Relaxed structures: I-43d Y2C3(100) on Pm-3m LaZn(100)

1 cell of Y2C3(100) on 5 of LaZn(100), with [001] along [012]; the film is strained by +1.6% and +1.6% in the plane and −0.5% along its normal. The learned potential PET-MAD placed the film on the substrate, for up to three pairs of terminations. DFT then relaxed up to 6 Å on each side of the interface, with the rest of the substrate held and the rest of the film rigid, and the same atoms of each slab alone.

The interface (36 C, 20 La, 24 Y and 20 Zn atoms), relaxed in r2SCAN+rVV10:
100
Lattice="3.7364 7.4728 0 -7.4728 3.7364 0 0 0 40.32" pbc="T T F"
Zn -1.862 1.861 7.204
Zn -5.598 5.598 7.204
Zn -1.862 5.598 7.204
Zn 1.875 5.598 7.204
Zn -1.862 9.334 7.204
La -3.733 3.729 8.868
La 0.003 3.729 8.868
La -3.733 7.466 8.868
La 0.003 7.466 8.868
La -3.733 11.202 8.868
Zn -1.861 1.869 10.728
Zn -5.597 5.605 10.728
Zn -1.861 5.605 10.728
Zn 1.876 5.605 10.728
Zn -1.861 9.342 10.728
La 0 0 12.595
La -3.736 3.736 12.595
La 0 3.736 12.595
La -3.736 7.473 12.595
La 0 7.473 12.595
Zn -1.868 1.868 14.463
Zn -5.605 5.605 14.463
Zn -1.868 5.605 14.463
Zn 1.868 5.605 14.463
Zn -1.868 9.341 14.463
La 3.672 7.495 16.147
La -3.749 7.517 16.323
La 0.168 3.816 16.444
La -3.656 3.572 16.457
La -0.129 7.468 16.455
Zn -5.716 5.236 18.032
Zn -2.046 5.489 18.125
Zn -1.591 1.711 18.272
Zn -2.187 9.837 18.37
Zn 2.336 6.199 18.498
La -3.914 7.366 19.493
La 0.076 4.103 19.799
La -0.123 7.567 19.764
La -3.621 3.623 20.856
La -7.133 4.301 20.863
C -2.338 8.869 21.174
C -4.896 5.691 21.444
C -5.827 6.687 21.554
C 0.116 5.867 21.857
C -1.19 8.817 21.874
Y 2.484 5.189 22.162
Y -2.212 6.521 22.248
Y -0.507 3.433 23.247
C 0.17 5.835 23.214
Y 0.819 8.28 23.238
C 3.227 7.18 23.406
C -0.32 1.037 23.49
C -3.084 3.204 23.557
C -2.844 4.515 23.56
Y -5.043 5.65 23.98
C -3.65 7.718 24.012
Y -2.139 9.699 24.025
Y 1.821 5.482 25.273
Y -1.523 6.167 25.291
C -3.558 7.745 25.351
C -0.379 3.921 25.631
C 0.671 7.697 25.636
C 0.744 3.189 25.66
C -0.418 8.474 25.674
Y -0.367 0.98 26.05
C -5.462 3.963 25.968
Y -3.089 3.214 26.057
C -5.497 3.97 27.339
Y -4.752 6.35 27.282
Y -2.423 9.041 27.278
C -2.507 5.244 27.629
C 2.801 6.411 27.599
C 2.105 5.272 27.711
C -1.753 6.346 27.714
Y -0.213 4.149 28.043
C -1.737 2.091 28.078
Y 0.514 7.459 28.077
Y 0.319 0.659 29.304
Y -3.773 3.642 29.311
C -1.656 2.265 29.419
C -4.725 6.042 29.727
C -2.507 9.255 29.721
C -1.17 8.923 29.823
C -5.994 6.554 29.862
Y -4.873 8.757 30.034
Y -2.188 6.67 30.088
C 0.305 5.992 30.308
Y -0.451 3.475 31.191
Y 0.717 8.436 31.199
C -0.221 6.022 31.589
C 0.254 0.822 31.983
Y -5.06 5.604 32.036
C 2.953 7.476 31.997
Y -2.348 9.727 32.045
C -3.944 3.323 32.065
C -2.834 4.025 32.087
C -3.269 7.358 32.253
C -4.325 8.064 32.634
Y 1.643 5.89 33.227
Y -1.737 5.898 33.259

The interface (36 C, 20 La, 24 Y and 20 Zn atoms), relaxed in r2SCAN+rVV10:
100
Lattice="3.7364 7.4728 0 -7.4728 3.7364 0 0 0 40.32" pbc="T T F"
Zn -1.862 1.861 6.85
Zn -5.598 5.598 6.85
Zn -1.862 5.598 6.85
Zn 1.875 5.598 6.85
Zn -1.862 9.334 6.85
La -3.733 3.729 8.515
La 0.003 3.729 8.515
La -3.733 7.466 8.515
La 0.003 7.466 8.515
La -3.733 11.202 8.515
Zn -1.861 1.869 10.375
Zn -5.597 5.605 10.375
Zn -1.861 5.605 10.375
Zn 1.876 5.605 10.375
Zn -1.861 9.342 10.375
La 0 0 12.241
La -3.736 3.736 12.241
La 0 3.736 12.241
La -3.736 7.473 12.241
La 0 7.473 12.241
Zn -1.868 1.868 14.11
Zn -5.605 5.605 14.11
Zn -1.868 5.605 14.11
Zn 1.868 5.605 14.11
Zn -1.868 9.341 14.11
La 0.074 7.555 15.752
La -0.053 3.671 15.949
La -0.012 0.028 16.025
La -3.782 3.611 15.982
La -3.754 7.545 16.172
Zn -1.426 5.84 17.633
Zn -5.654 5.633 17.741
Zn 1.396 5.718 17.904
Zn -1.442 8.875 18.174
Zn -2.394 1.333 18.276
La -3.418 4.19 19.066
La -3.706 10.88 19.389
La -0.09 3.224 19.704
La -4.001 7.615 20.546
La -0.421 6.849 20.585
C -1.77 4.604 21.179
C -2.732 5.592 21.16
C -0.365 1.04 21.362
Y -2.648 2.357 21.814
Y -5.382 4.862 21.838
C -0.266 1.868 22.445
Y 0.404 4.174 23.009
Y 2.7 6.8 23.013
C 0.345 7.907 23.133
C 0.18 6.557 23.177
C -4.761 6.826 23.235
C -4.452 8.136 23.195
C -4.011 3.615 23.601
Y -2.595 5.651 23.651
Y -1.781 9.094 23.776
Y -2.014 2.123 24.945
C -4.063 3.616 24.958
Y -6.078 5.162 24.952
C 0.157 3.563 25.312
C -0.893 4.411 25.34
C 2.937 7.498 25.31
C -3.493 10.37 25.298
C -2.153 7.462 25.621
Y 0.17 6.639 25.701
Y -4.539 8.128 25.731
Y -2.885 4.999 26.929
Y -1.478 9.782 26.933
C -2.223 7.402 26.991
C -5.134 6.106 27.251
C 0.768 8.676 27.28
C -2.216 2.304 27.365
C -5.83 4.967 27.363
Y 0.039 3.414 27.736
C 1.559 5.519 27.713
Y 3.079 7.619 27.735
C 1.651 5.689 29.044
Y -0.501 7.041 28.969
Y -3.821 7.799 28.974
C -1.561 4.81 29.385
C -2.855 5.243 29.354
C -1.559 9.328 29.38
Y -2.741 2.591 29.62
C -2.708 10.033 29.554
Y -5.36 4.865 29.904
C -0.565 1.815 30.336
Y 0.332 4.181 30.945
Y 2.793 6.769 30.905
C -4.79 7.011 31.3
C 0.161 1.522 31.481
C -3.7 3.387 31.619
C -0.436 6.894 31.582
C -3.853 7.91 31.626
Y -2.553 5.677 31.712
Y -1.734 9.07 31.745
C 0.542 7.719 31.801
C -4.442 3.952 32.53
Y -1.888 2.132 32.642
C -1 4.409 33.135
Y -5.903 5.672 33.17
C -0.051 3.698 33.573

The strained slab of I-43d Y2C3(100) alone (36 C and 24 Y atoms), relaxed in r2SCAN+rVV10:
60
Lattice="3.7364 7.4728 0 -7.4728 3.7364 0 0 0 25.6" pbc="T T F"
C -2.6 4.817 6.516
C -1.422 4.599 6.919
Y -4.968 4.895 7.159
Y -2.751 2.412 7.309
C 0.278 1.444 7.719
C -0.759 1.832 8.414
Y 0.472 4.073 8.421
Y 2.722 6.776 8.512
C 0.255 6.503 8.616
C 0.244 7.812 8.624
C -4.427 8.087 8.571
C -4.606 6.77 8.657
C -3.846 3.546 9.044
Y -2.438 5.581 9.19
Y -1.802 9.137 9.289
Y -2.071 2.151 10.438
C -4.129 3.585 10.399
Y -6.117 5.139 10.399
C -3.529 10.318 10.745
C 0.199 3.54 10.768
C -0.857 4.396 10.775
C 2.891 7.434 10.796
C -2.148 7.408 11.097
Y 0.197 6.61 11.222
Y -4.527 8.073 11.215
Y -2.886 4.98 12.413
Y -1.478 9.763 12.416
C -2.224 7.383 12.474
C -5.135 6.087 12.734
C -2.216 2.285 12.848
C -5.83 4.948 12.846
C 0.767 8.657 12.763
Y 0.038 3.395 13.22
C 1.559 5.5 13.196
Y 3.079 7.6 13.218
C 1.651 5.67 14.527
Y -0.501 7.022 14.452
Y -3.822 7.78 14.457
C -2.855 5.224 14.837
C -1.561 4.791 14.868
C -1.559 9.309 14.863
C -2.708 10.014 15.038
Y -2.741 2.572 15.103
Y -5.36 4.846 15.388
C -0.565 1.796 15.819
Y 0.332 4.162 16.428
Y 2.793 6.75 16.388
C -4.79 6.992 16.783
C 0.161 1.502 16.964
C -3.7 3.368 17.102
C -0.437 6.875 17.066
C -3.854 7.891 17.109
Y -2.554 5.658 17.195
Y -1.735 9.051 17.228
C 0.542 7.7 17.284
C -4.443 3.933 18.013
Y -1.888 2.113 18.125
C -1 4.39 18.618
Y -5.903 5.653 18.653
C -0.051 3.679 19.056

The interface (36 C, 20 La, 24 Y and 20 Zn atoms), relaxed in r2SCAN+rVV10:
100
Lattice="3.7364 7.4728 0 -7.4728 3.7364 0 0 0 40.32" pbc="T T F"
La -3.738 3.726 7.207
La -0.001 3.726 7.207
La -3.738 7.463 7.207
La -0.001 7.463 7.207
La -3.738 11.199 7.207
Zn -1.865 1.863 8.833
Zn -5.602 5.599 8.833
Zn -1.865 5.599 8.833
Zn 1.871 5.599 8.833
Zn -1.865 9.336 8.833
La -3.738 3.735 10.786
La -0.001 3.735 10.786
La -3.738 7.472 10.786
La -0.001 7.472 10.786
La 3.735 7.472 10.786
Zn -1.868 1.868 12.579
Zn -5.605 5.605 12.579
Zn -1.868 5.605 12.579
Zn 1.868 5.605 12.579
Zn -1.868 9.341 12.579
La 0 0 14.447
La -3.736 3.736 14.447
La 0 3.736 14.447
La -3.736 7.473 14.447
La 0 7.473 14.447
Zn -1.89 2.042 16.323
Zn -2.014 5.4 16.314
Zn 2.093 5.633 16.301
Zn -5.627 5.373 16.392
Zn -2 9.671 16.597
La 0.022 7.356 17.51
La -3.916 7.441 18.107
La 0.015 3.67 18.2
La -3.728 3.998 18.629
La -0.117 0.281 18.921
Zn -1.669 9.001 19.122
Zn 1.509 5.732 19.706
Zn -1.493 6.133 20.07
Zn -5.483 6.245 20.548
C -4.989 2.836 20.719
Zn -1.52 3.589 20.8
C -5.835 3.797 21.075
C 2.433 7.058 21.089
Y 0.316 8.406 21.225
Y -3.361 8.942 21.444
C 2.171 6.704 22.369
Y 0.028 1.287 22.509
Y 0.675 4.68 22.576
C -5.365 6.331 22.785
C -1.402 3.408 22.875
C -2.335 2.451 23.039
C -4.485 7.293 23.068
C -1.579 8.543 23.218
Y -4.601 3.453 23.28
Y -2.295 6.152 23.342
Y 0.902 7.843 24.496
Y -4.004 9.289 24.531
C -1.526 8.58 24.556
C -0.367 0.718 24.907
C -6.551 4.087 24.873
C 0.99 5.145 24.938
C -0.279 5.597 24.904
C -3.39 4.874 25.236
Y -5.446 6.28 25.325
Y -1.383 3.386 25.359
Y -4.9 2.828 26.538
Y -1.918 6.824 26.543
C -3.375 4.799 26.6
C -2.665 1.693 26.86
C -4.151 7.956 26.889
C 0.578 7.926 26.972
C -3.721 9.22 26.974
Y -0.45 0.48 27.346
C 0.322 2.959 27.322
Y 1.09 5.436 27.344
Y -2.099 3.759 28.583
Y -4.698 5.961 28.578
C 0.403 3.135 28.653
C -4.723 2.999 28.963
C -5.846 3.774 28.994
C -2.233 6.487 28.989
C -0.98 5.99 29.163
Y -3.177 8.972 29.229
Y 0.214 8.241 29.514
C 2.369 6.511 29.945
Y 0.582 4.697 30.514
Y -0.012 1.175 30.554
C -2.148 2.512 30.909
C 1.699 6.915 31.09
C -1.99 3.8 31.235
C -4.854 5.924 31.192
C -1.965 8.682 31.228
Y -4.557 3.501 31.321
Y -2.334 6.191 31.354
C -4.781 7.203 31.41
C -1.067 8.427 32.139
Y -4.056 9.379 32.251
C -6.504 3.982 32.744
Y 1.185 8.291 32.779
C -0.169 0.579 33.182
